Relaxed crystal structures

CuInP2S6 (Cc), relaxed in r2SCAN+rVV10:
{"group": "Cc", "cell": {"a": 6.092, "b": 10.552, "c": 13.259, "beta": 98.86}, "sites": [["Cu", "4a", 0, 0.0852, 0], ["In", "4a", 0.0405, 0.2483, 0.6358], ["P", "4a", 0.0101, 0.418, 0.0356], ["P", "4a", 0.0626, 0.4172, 0.206], ["S", "4a", 0.1343, 0.4137, 0.4914], ["S", "4a", 0.1741, 0.0971, 0.4891], ["S", "4a", 0.1786, 0.2659, 0.9888], ["S", "4a", 0.396, 0.4245, 0.2485], ["S", "4a", 0.4016, 0.073, 0.2442], ["S", "4a", 0.4282, 0.2469, 0.7451]]}

CuInSn2S4 (P21), relaxed in r2SCAN+rVV10:
{"group": "P2_1", "cell": {"a": 7.854, "b": 6.155, "c": 8.34, "beta": 103.58}, "sites": [["Cu", "2a", 0.2895, 0, 0.1472], ["In", "2a", 0.7829, -0.0055, 0.1386], ["Sn", "2a", 0.0818, 0.4788, 0.3475], ["Sn", "2a", 0.5936, 0.4777, 0.3526], ["S", "2a", 0.2906, 0.3736, 0.1531], ["S", "2a", 0.7802, 0.4032, 0.1289], ["S", "2a", 0.0812, 0.8872, 0.2796], ["S", "2a", 0.5614, 0.888, 0.2882]]}

CuInSn2S4 (P21/c), no spin, relaxed in r2SCAN+rVV10:
{"group": "P2_1/c", "cell": {"a": 7.838, "b": 6.187, "c": 15.671, "beta": 104.48}, "sites": [["Cu", "4e", 0.2897, 0.2174, 0.3273], ["In", "4e", 0.7857, 0.216, 0.3236], ["Sn", "4e", 0.0894, 0.6961, 0.4364], ["Sn", "4e", 0.5996, 0.6961, 0.4406], ["S", "4e", 0.2914, 0.5896, 0.3304], ["S", "4e", 0.7839, 0.6213, 0.3193], ["S", "4e", 0.0867, 0.1016, 0.401], ["S", "4e", 0.5654, 0.1021, 0.4032]]}

Cu2InSbS4 (Cmc21), relaxed in r2SCAN+rVV10:
{"group": "Cmc2_1", "cell": {"a": 3.863, "b": 28.426, "c": 6.22}, "sites": [["In", "4a", 0, 0.0406, 0], ["Cu", "4a", 0, 0.5811, 0.5018], ["Cu", "4a", 0, 0.6622, 0.9961], ["Sb", "4a", 0, 0.2094, 0.4811], ["S", "4a", 0, 0.0437, 0.3968], ["S", "4a", 0, 0.5856, 0.867], ["S", "4a", 0, 0.6544, 0.362], ["S", "4a", 0, 0.1967, 0.8713]]}

Cu2InSbS4 (Cm), relaxed in r2SCAN+rVV10:
{"group": "Cm", "cell": {"a": 27.984, "b": 3.868, "c": 6.241, "beta": 95.49}, "sites": [["In", "2a", 0.0411, 0, 0.017], ["In", "2a", 0.9585, 0, 0.4843], ["Cu", "2a", 0.579, 0, 0.5398], ["Cu", "2a", 0.6693, 0, 0.853], ["Cu", "2a", 0.4168, 0, 0.9656], ["Cu", "2a", 0.3359, 0, 0.429], ["Sb", "2a", 0.218, 0, 0.395], ["Sb", "2a", 0.7839, 0, 0.8889], ["S", "2a", 0.0443, 0, 0.4141], ["S", "2a", 0.5867, 0, 0.9088], ["S", "2a", 0.6605, 0, 0.481], ["S", "2a", 0.2012, 0, 0.0001], ["S", "2a", 0.9549, 0, 0.8777], ["S", "2a", 0.4133, 0, 0.3288], ["S", "2a", 0.3415, 0, 0.7978], ["S", "2a", 0.8009, 0, 0.2832]]}

Cu2In2SnS5 (P1), relaxed in r2SCAN+rVV10:
{"group": "P1", "cell": {"a": 7.815, "b": 6.347, "c": 17.794, "alpha": 94.01, "beta": 89.99, "gamma": 89.99}, "sites": [["Cu", "1a", 0.125, 0.007, 0.0317], ["Cu", "1a", 0.6329, 0.527, 0.1563], ["Cu", "1a", 0.3766, 0.0423, 0.2155], ["Cu", "1a", 0.8754, 0.424, 0.3593], ["Cu", "1a", 0.8762, 0.4929, 0.9665], ["Cu", "1a", 0.3738, 0.9684, 0.8421], ["Cu", "1a", 0.6268, 0.4561, 0.7775], ["Cu", "1a", 0.1239, 0.9142, 0.6492], ["In", "1a", 0.6244, 0.0034, 0.0314], ["In", "1a", 0.1241, 0.5279, 0.158], ["In", "1a", 0.8738, 0.0408, 0.2191], ["In", "1a", 0.3743, 0.4295, 0.3529], ["In", "1a", 0.3752, 0.4903, 0.967], ["In", "1a", 0.877, 0.9665, 0.8422], ["In", "1a", 0.1271, 0.4553, 0.7762], ["In", "1a", 0.6243, 0.911, 0.6518], ["Sn", "1a", 0.1306, 0.9601, 0.4506], ["Sn", "1a", 0.6188, 0.9591, 0.4473], ["Sn", "1a", 0.8714, 0.3776, 0.5535], ["Sn", "1a", 0.3778, 0.3762, 0.5568], ["S", "1a", 0.1108, 0.3654, 0.027], ["S", "1a", 0.6409, 0.3943, 0.0334], ["S", "1a", 0.1389, 0.9177, 0.1545], ["S", "1a", 0.6115, 0.8866, 0.1616], ["S", "1a", 0.393, 0.406, 0.2134], ["S", "1a", 0.8629, 0.4361, 0.2263], ["S", "1a", 0.3743, 0.0224, 0.3481], ["S", "1a", 0.8749, 0.0501, 0.3589], ["S", "1a", 0.1133, 0.5559, 0.4184], ["S", "1a", 0.6363, 0.5556, 0.418], ["S", "1a", 0.8898, 0.8537, 0.9727], ["S", "1a", 0.3598, 0.881, 0.9651], ["S", "1a", 0.8633, 0.3575, 0.8437], ["S", "1a", 0.3899, 0.3264, 0.8367], ["S", "1a", 0.6112, 0.8164, 0.7842], ["S", "1a", 0.1401, 0.8442, 0.7747], ["S", "1a", 0.6248, 0.3112, 0.656], ["S", "1a", 0.1246, 0.279, 0.6477], ["S", "1a", 0.8864, 0.7816, 0.586], ["S", "1a", 0.3621, 0.7803, 0.5866]]}

Cu2In2SnS5 (P1), relaxed in optB86b-vdW:
{"group": "P1", "cell": {"a": 7.863, "b": 6.386, "c": 17.844, "alpha": 93.88, "beta": 89.99, "gamma": 89.99}, "sites": [["Cu", "1a", 0.125, 0.007, 0.0317], ["Cu", "1a", 0.6342, 0.5263, 0.1574], ["Cu", "1a", 0.3776, 0.0417, 0.2163], ["Cu", "1a", 0.8754, 0.4259, 0.3616], ["Cu", "1a", 0.8767, 0.4933, 0.9667], ["Cu", "1a", 0.3724, 0.9709, 0.8414], ["Cu", "1a", 0.6272, 0.4591, 0.7771], ["Cu", "1a", 0.1226, 0.918, 0.6472], ["In", "1a", 0.6248, 0.0043, 0.0312], ["In", "1a", 0.1237, 0.5286, 0.1592], ["In", "1a", 0.8741, 0.041, 0.2201], ["In", "1a", 0.3738, 0.431, 0.354], ["In", "1a", 0.375, 0.4916, 0.9674], ["In", "1a", 0.8773, 0.9688, 0.8413], ["In", "1a", 0.1268, 0.4581, 0.7756], ["In", "1a", 0.6243, 0.9172, 0.6513], ["Sn", "1a", 0.1309, 0.9639, 0.4534], ["Sn", "1a", 0.6179, 0.9627, 0.4499], ["Sn", "1a", 0.8707, 0.3813, 0.5511], ["Sn", "1a", 0.3778, 0.3806, 0.5547], ["S", "1a", 0.1101, 0.3655, 0.0276], ["S", "1a", 0.6417, 0.396, 0.0341], ["S", "1a", 0.1398, 0.9186, 0.1548], ["S", "1a", 0.6116, 0.8857, 0.162], ["S", "1a", 0.3939, 0.4046, 0.214], ["S", "1a", 0.8626, 0.4372, 0.2284], ["S", "1a", 0.3739, 0.0242, 0.3492], ["S", "1a", 0.8747, 0.0533, 0.3606], ["S", "1a", 0.1134, 0.5565, 0.4217], ["S", "1a", 0.6358, 0.5563, 0.4208], ["S", "1a", 0.8907, 0.854, 0.9723], ["S", "1a", 0.3592, 0.883, 0.9646], ["S", "1a", 0.8627, 0.3604, 0.8437], ["S", "1a", 0.3903, 0.3286, 0.8363], ["S", "1a", 0.6101, 0.8188, 0.7837], ["S", "1a", 0.1404, 0.8476, 0.7729], ["S", "1a", 0.6246, 0.3169, 0.6551], ["S", "1a", 0.124, 0.2834, 0.6465], ["S", "1a", 0.8853, 0.7889, 0.5831], ["S", "1a", 0.3621, 0.7876, 0.5843]]}

Li3Cu3In6Sn2S14 (P1), relaxed in r2SCAN+rVV10:
{"group": "P1", "cell": {"a": 7.889, "b": 6.392, "c": 24.811, "alpha": 92.84, "beta": 90, "gamma": 90.01}, "sites": [["Li", "1a", 0.125, 0.005, 0.023], ["Li", "1a", 0.3766, 0.0359, 0.1621], ["Li", "1a", 0.1211, 0.0602, 0.2986], ["Li", "1a", 0.8752, 0.496, 0.9775], ["Li", "1a", 0.624, 0.4722, 0.8383], ["Li", "1a", 0.8776, 0.448, 0.7005], ["Cu", "1a", 0.6243, 0.5282, 0.1162], ["Cu", "1a", 0.8652, 0.5534, 0.2525], ["Cu", "1a", 0.6271, 0.44, 0.3996], ["Cu", "1a", 0.3753, 0.9836, 0.8844], ["Cu", "1a", 0.1306, 0.9582, 0.7479], ["Cu", "1a", 0.3748, 0.9167, 0.608], ["In", "1a", 0.6247, 0.0081, 0.0218], ["In", "1a", 0.1246, 0.5268, 0.1182], ["In", "1a", 0.8684, 0.0366, 0.1611], ["In", "1a", 0.3784, 0.5548, 0.2559], ["In", "1a", 0.6295, 0.0649, 0.2991], ["In", "1a", 0.1254, 0.4467, 0.3944], ["In", "1a", 0.375, 0.4996, 0.9785], ["In", "1a", 0.8767, 0.9816, 0.8825], ["In", "1a", 0.1323, 0.4738, 0.8385], ["In", "1a", 0.6216, 0.9571, 0.7458], ["In", "1a", 0.3718, 0.4495, 0.6986], ["In", "1a", 0.8775, 0.911, 0.6095], ["Sn", "1a", 0.3742, 0.968, 0.4657], ["Sn", "1a", 0.878, 0.9685, 0.464], ["Sn", "1a", 0.6265, 0.387, 0.5389], ["Sn", "1a", 0.1259, 0.3844, 0.5403], ["S", "1a", 0.1194, 0.3791, 0.0247], ["S", "1a", 0.6309, 0.3959, 0.0281], ["S", "1a", 0.6164, 0.8862, 0.1149], ["S", "1a", 0.1288, 0.9124, 0.1156], ["S", "1a", 0.3893, 0.4109, 0.1613], ["S", "1a", 0.8582, 0.4255, 0.1643], ["S", "1a", 0.8795, 0.9114, 0.2539], ["S", "1a", 0.3704, 0.9407, 0.2542], ["S", "1a", 0.1074, 0.4394, 0.2947], ["S", "1a", 0.6391, 0.4569, 0.3036], ["S", "1a", 0.6277, 0.0679, 0.3993], ["S", "1a", 0.1249, 0.0428, 0.3965], ["S", "1a", 0.3872, 0.5702, 0.4398], ["S", "1a", 0.8652, 0.569, 0.4413], ["S", "1a", 0.8807, 0.8697, 0.9761], ["S", "1a", 0.3687, 0.885, 0.9725], ["S", "1a", 0.3836, 0.3419, 0.8854], ["S", "1a", 0.8725, 0.368, 0.8848], ["S", "1a", 0.6113, 0.848, 0.84], ["S", "1a", 0.142, 0.8622, 0.8362], ["S", "1a", 0.1213, 0.3158, 0.7457], ["S", "1a", 0.6287, 0.3431, 0.7462], ["S", "1a", 0.8903, 0.8232, 0.7053], ["S", "1a", 0.3598, 0.8366, 0.6981], ["S", "1a", 0.3741, 0.28, 0.6066], ["S", "1a", 0.8778, 0.3076, 0.6084], ["S", "1a", 0.6139, 0.7852, 0.5643], ["S", "1a", 0.1386, 0.7847, 0.5629]]}

Cu3Cd6In3Sn2S14 (P1), relaxed in r2SCAN+rVV10:
{"group": "P1", "cell": {"a": 7.997, "b": 6.491, "c": 25.344, "alpha": 92.8, "beta": 90.01, "gamma": 89.96}, "sites": [["Cd", "1a", 0.125, 0.002, 0.026], ["Cd", "1a", 0.6258, 0.0042, 0.0257], ["Cd", "1a", 0.1119, 0.5197, 0.1247], ["Cd", "1a", 0.6371, 0.5222, 0.1241], ["Cd", "1a", 0.3761, 0.0262, 0.1717], ["Cd", "1a", 0.8776, 0.0387, 0.1756], ["Cd", "1a", 0.3738, 0.4945, 0.9764], ["Cd", "1a", 0.8752, 0.4922, 0.9763], ["Cd", "1a", 0.3615, 0.975, 0.8781], ["Cd", "1a", 0.8889, 0.9727, 0.8778], ["Cd", "1a", 0.1228, 0.4714, 0.826], ["Cd", "1a", 0.624, 0.4582, 0.8305], ["Cu", "1a", 0.8706, 0.5564, 0.2667], ["Cu", "1a", 0.1192, 0.0638, 0.3045], ["Cu", "1a", 0.6261, 0.4358, 0.4048], ["Cu", "1a", 0.1257, 0.9566, 0.7351], ["Cu", "1a", 0.8812, 0.4466, 0.6928], ["Cu", "1a", 0.3766, 0.9116, 0.604], ["In", "1a", 0.3761, 0.5474, 0.2688], ["In", "1a", 0.6414, 0.0617, 0.3073], ["In", "1a", 0.1254, 0.4374, 0.4017], ["In", "1a", 0.6248, 0.9438, 0.7347], ["In", "1a", 0.3605, 0.4432, 0.6924], ["In", "1a", 0.8779, 0.908, 0.6045], ["Sn", "1a", 0.369, 0.9594, 0.4683], ["Sn", "1a", 0.8804, 0.9621, 0.4647], ["Sn", "1a", 0.6297, 0.3866, 0.5376], ["Sn", "1a", 0.1241, 0.3796, 0.5413], ["S", "1a", 0.1248, 0.3906, 0.0295], ["S", "1a", 0.6243, 0.3923, 0.029], ["S", "1a", 0.6296, 0.9102, 0.1211], ["S", "1a", 0.1236, 0.9076, 0.1212], ["S", "1a", 0.3757, 0.4194, 0.1746], ["S", "1a", 0.8733, 0.424, 0.1811], ["S", "1a", 0.8918, 0.9068, 0.2677], ["S", "1a", 0.3658, 0.9346, 0.2691], ["S", "1a", 0.1083, 0.4218, 0.3033], ["S", "1a", 0.64, 0.45, 0.3114], ["S", "1a", 0.6255, 0.0681, 0.4055], ["S", "1a", 0.1251, 0.0396, 0.3979], ["S", "1a", 0.3875, 0.5676, 0.4428], ["S", "1a", 0.8637, 0.568, 0.4433], ["S", "1a", 0.8754, 0.8796, 0.9731], ["S", "1a", 0.3755, 0.8815, 0.9732], ["S", "1a", 0.3699, 0.3639, 0.8812], ["S", "1a", 0.8774, 0.3618, 0.8812], ["S", "1a", 0.6246, 0.8512, 0.8285], ["S", "1a", 0.1259, 0.8552, 0.8209], ["S", "1a", 0.1092, 0.3077, 0.7339], ["S", "1a", 0.6351, 0.3312, 0.7332], ["S", "1a", 0.89, 0.8012, 0.6973], ["S", "1a", 0.3599, 0.8274, 0.6918], ["S", "1a", 0.3764, 0.2716, 0.6027], ["S", "1a", 0.8765, 0.302, 0.608], ["S", "1a", 0.6146, 0.7799, 0.5621], ["S", "1a", 0.1398, 0.7752, 0.5624]]}

Cu2Hg2Cd2In2SnS9 (P1), relaxed in r2SCAN+rVV10:
{"group": "P1", "cell": {"a": 8, "b": 6.55, "c": 32.302, "alpha": 92.36, "beta": 90.01, "gamma": 90}, "sites": [["Cd", "1a", 0.125, 0.002, 0.02], ["Cd", "1a", 0.6247, 0.0013, 0.0199], ["Cd", "1a", 0.124, 0.049, 0.2371], ["Cd", "1a", 0.626, 0.0493, 0.237], ["Cd", "1a", 0.8749, 0.4932, 0.9771], ["Cd", "1a", 0.3748, 0.4925, 0.9771], ["Cd", "1a", 0.8758, 0.4505, 0.7595], ["Cd", "1a", 0.3738, 0.4508, 0.7597], ["Hg", "1a", 0.1248, 0.5225, 0.0928], ["Hg", "1a", 0.6251, 0.5223, 0.0926], ["Hg", "1a", 0.1166, 0.5648, 0.31], ["Hg", "1a", 0.6318, 0.5639, 0.3106], ["Hg", "1a", 0.8753, 0.9842, 0.9044], ["Hg", "1a", 0.3745, 0.9841, 0.9044], ["Hg", "1a", 0.8777, 0.9391, 0.6876], ["Hg", "1a", 0.3724, 0.939, 0.6873], ["Cu", "1a", 0.375, 0.0262, 0.1302], ["Cu", "1a", 0.8745, 0.5382, 0.2005], ["Cu", "1a", 0.3753, 0.0681, 0.3445], ["Cu", "1a", 0.8753, 0.4231, 0.4271], ["Cu", "1a", 0.6249, 0.4721, 0.8669], ["Cu", "1a", 0.125, 0.9563, 0.7967], ["Cu", "1a", 0.6247, 0.4275, 0.649], ["Cu", "1a", 0.1247, 0.9, 0.5765], ["In", "1a", 0.8749, 0.0256, 0.1297], ["In", "1a", 0.3753, 0.5398, 0.2007], ["In", "1a", 0.8746, 0.075, 0.3457], ["In", "1a", 0.3742, 0.4315, 0.4208], ["In", "1a", 0.1248, 0.472, 0.8673], ["In", "1a", 0.6247, 0.9575, 0.7967], ["In", "1a", 0.1251, 0.4306, 0.6494], ["In", "1a", 0.6255, 0.8968, 0.5799], ["Sn", "1a", 0.131, 0.9499, 0.4724], ["Sn", "1a", 0.6194, 0.952, 0.4697], ["Sn", "1a", 0.8726, 0.3761, 0.5281], ["Sn", "1a", 0.377, 0.3727, 0.5306], ["S", "1a", 0.1247, 0.3863, 0.0179], ["S", "1a", 0.625, 0.3856, 0.0179], ["S", "1a", 0.1393, 0.9119, 0.0954], ["S", "1a", 0.6106, 0.9117, 0.0953], ["S", "1a", 0.3751, 0.3737, 0.1307], ["S", "1a", 0.8748, 0.404, 0.1347], ["S", "1a", 0.875, 0.8892, 0.2001], ["S", "1a", 0.375, 0.9165, 0.1968], ["S", "1a", 0.1105, 0.4354, 0.2343], ["S", "1a", 0.6395, 0.4358, 0.2347], ["S", "1a", 0.1373, 0.9544, 0.3126], ["S", "1a", 0.6125, 0.9538, 0.3125], ["S", "1a", 0.3737, 0.4197, 0.3444], ["S", "1a", 0.8754, 0.4546, 0.3542], ["S", "1a", 0.8753, 0.0589, 0.4229], ["S", "1a", 0.3751, 0.0349, 0.4171], ["S", "1a", 0.1153, 0.5585, 0.4551], ["S", "1a", 0.6344, 0.5602, 0.4541], ["S", "1a", 0.8751, 0.8783, 0.9793], ["S", "1a", 0.3746, 0.8777, 0.9792], ["S", "1a", 0.8606, 0.3725, 0.9018], ["S", "1a", 0.3891, 0.3723, 0.9017], ["S", "1a", 0.6248, 0.8195, 0.8668], ["S", "1a", 0.1249, 0.8485, 0.8625], ["S", "1a", 0.1247, 0.3072, 0.7969], ["S", "1a", 0.6249, 0.3358, 0.8003], ["S", "1a", 0.889, 0.8387, 0.763], ["S", "1a", 0.3606, 0.8389, 0.7628], ["S", "1a", 0.8619, 0.328, 0.684], ["S", "1a", 0.3879, 0.3282, 0.6841], ["S", "1a", 0.6253, 0.7753, 0.651], ["S", "1a", 0.1246, 0.8063, 0.6445], ["S", "1a", 0.1252, 0.2592, 0.5791], ["S", "1a", 0.6242, 0.2868, 0.5831], ["S", "1a", 0.8853, 0.7685, 0.5451], ["S", "1a", 0.3646, 0.766, 0.5459]]}

Cu3Cd6In3Sn2S14 (P1), relaxed in r2SCAN+rVV10:
{"group": "P1", "cell": {"a": 7.95, "b": 5.671, "c": 29.662, "alpha": 89.41, "beta": 93.83, "gamma": 90.01}, "sites": [["Cu", "1a", 0.03, 0.01, 0.12], ["Cu", "1a", 0.5653, 0.0163, 0.2579], ["Cu", "1a", 0.0989, 0.0099, 0.3938], ["Cu", "1a", 0.6328, 0.0033, 0.5299], ["Cu", "1a", 0.1667, -0.0032, 0.666], ["Cu", "1a", 0.7008, -0.0136, 0.8034], ["In", "1a", 0.532, 0.0109, 0.1228], ["In", "1a", 0.0649, 0.0134, 0.258], ["In", "1a", 0.5989, 0.0082, 0.3938], ["In", "1a", 0.1328, 0.0019, 0.5299], ["In", "1a", 0.6667, -0.0051, 0.6661], ["In", "1a", 0.2005, -0.0079, 0.8012], ["Cd", "1a", 0.2959, 0.5169, 0.1877], ["Cd", "1a", 0.7996, 0.5138, 0.1869], ["Cd", "1a", 0.3318, 0.5108, 0.3248], ["Cd", "1a", 0.8314, 0.511, 0.3247], ["Cd", "1a", 0.3659, 0.5054, 0.4615], ["Cd", "1a", 0.8656, 0.5053, 0.4614], ["Cd", "1a", 0.3995, 0.4989, 0.5979], ["Cd", "1a", 0.9, 0.4989, 0.5979], ["Cd", "1a", 0.435, 0.4925, 0.7344], ["Cd", "1a", 0.9324, 0.4924, 0.7345], ["Cd", "1a", 0.4785, 0.4723, 0.8727], ["Cd", "1a", 0.9579, 0.4732, 0.8725], ["Sn", "1a", 0.2381, -0.0636, 0.9546], ["Sn", "1a", 0.7378, -0.0801, 0.9508], ["Sn", "1a", 0.2506, 0.4734, 0.0405], ["Sn", "1a", 0.7703, 0.4803, 0.0385], ["S", "1a", 0.2675, 0.2499, 0.1197], ["S", "1a", 0.7932, 0.2509, 0.1185], ["S", "1a", 0.3276, 0.2485, 0.2566], ["S", "1a", 0.8019, 0.2492, 0.2565], ["S", "1a", 0.3358, 0.2425, 0.3935], ["S", "1a", 0.8618, 0.2426, 0.3934], ["S", "1a", 0.396, 0.2361, 0.5299], ["S", "1a", 0.8697, 0.2361, 0.5299], ["S", "1a", 0.4038, 0.2296, 0.6664], ["S", "1a", 0.9299, 0.2296, 0.6664], ["S", "1a", 0.4645, 0.222, 0.8028], ["S", "1a", 0.9371, 0.2216, 0.8028], ["S", "1a", 0.0469, 0.7912, 0.1865], ["S", "1a", 0.5502, 0.7849, 0.1945], ["S", "1a", 0.0829, 0.7834, 0.3297], ["S", "1a", 0.581, 0.785, 0.3223], ["S", "1a", 0.115, 0.7788, 0.4583], ["S", "1a", 0.6169, 0.7783, 0.4656], ["S", "1a", 0.1507, 0.7721, 0.6018], ["S", "1a", 0.6489, 0.7721, 0.5945], ["S", "1a", 0.1827, 0.7643, 0.7304], ["S", "1a", 0.6847, 0.7665, 0.7381], ["S", "1a", 0.218, 0.7444, 0.8717], ["S", "1a", 0.717, 0.7639, 0.8683], ["S", "1a", 0.4874, 0.2182, 0.9428], ["S", "1a", 0.9837, 0.2195, 0.9428], ["S", "1a", 0.0172, 0.7576, 0.0603], ["S", "1a", 0.5125, 0.7583, 0.0553]]}
